Relaxed crystal structures

FeSO4 (Pnma), relaxed in r2SCAN+U:
{"group": "Pnma", "cell": {"a": 8.752, "b": 6.8, "c": 4.808}, "sites": [["Fe", "4a", 0, 0, 0], ["S", "4c", 0.1777, 0.25, 0.4769], ["O", "4c", 0.1217, 0.25, 0.7682], ["O", "4c", 0.3488, 0.25, 0.4685], ["O", "8d", 0.1255, 0.0701, 0.3377]]}

Fe2(SO4)3 (P21/c), relaxed in r2SCAN+U:
{"group": "P2_1/c", "cell": {"a": 8.328, "b": 8.586, "c": 14.247, "beta": 124.97}, "sites": [["Fe", "4e", 0.1323, 0.0338, 0.3835], ["Fe", "4e", 0.3683, 0.0344, 0.1152], ["S", "4e", 0.0364, 0.6159, 0.6453], ["S", "4e", 0.2552, 0.1197, 0.6511], ["S", "4e", 0.4567, 0.7477, 0.9946], ["O", "4e", 0.0343, 0.7269, 0.1859], ["O", "4e", 0.1077, 0.5029, 0.7388], ["O", "4e", 0.1177, 0.0814, 0.6811], ["O", "4e", 0.1633, 0.0898, 0.529], ["O", "4e", 0.1651, 0.0735, 0.9496], ["O", "4e", 0.1685, 0.6121, 0.6074], ["O", "4e", 0.2666, 0.6724, 0.9485], ["O", "4e", 0.3023, 0.213, 0.1758], ["O", "4e", 0.3843, 0.1343, 0.4382], ["O", "4e", 0.4336, 0.0235, 0.7194], ["O", "4e", 0.4594, 0.6902, 0.3989], ["O", "4e", 0.4853, 0.627, 0.5734]]}

Fe2(SO4)3 (P21/c), relaxed in HSE06:
{"group": "P2_1/c", "cell": {"a": 8.397, "b": 8.577, "c": 14.422, "beta": 125.15}, "sites": [["Fe", "4e", 0.1334, 0.0338, 0.3841], ["Fe", "4e", 0.368, 0.035, 0.115], ["S", "4e", 0.0373, 0.6138, 0.6458], ["S", "4e", 0.2548, 0.1166, 0.6498], ["S", "4e", 0.4592, 0.7482, 0.9957], ["O", "4e", 0.0294, 0.7276, 0.181], ["O", "4e", 0.0977, 0.5039, 0.7382], ["O", "4e", 0.1104, 0.0834, 0.6735], ["O", "4e", 0.1736, 0.082, 0.5313], ["O", "4e", 0.1571, 0.0691, 0.9521], ["O", "4e", 0.1789, 0.6085, 0.617], ["O", "4e", 0.2724, 0.6693, 0.9464], ["O", "4e", 0.3031, 0.2166, 0.1726], ["O", "4e", 0.3804, 0.1382, 0.4357], ["O", "4e", 0.4287, 0.0199, 0.7226], ["O", "4e", 0.4659, 0.6872, 0.4038], ["O", "4e", 0.4784, 0.6285, 0.5719]]}
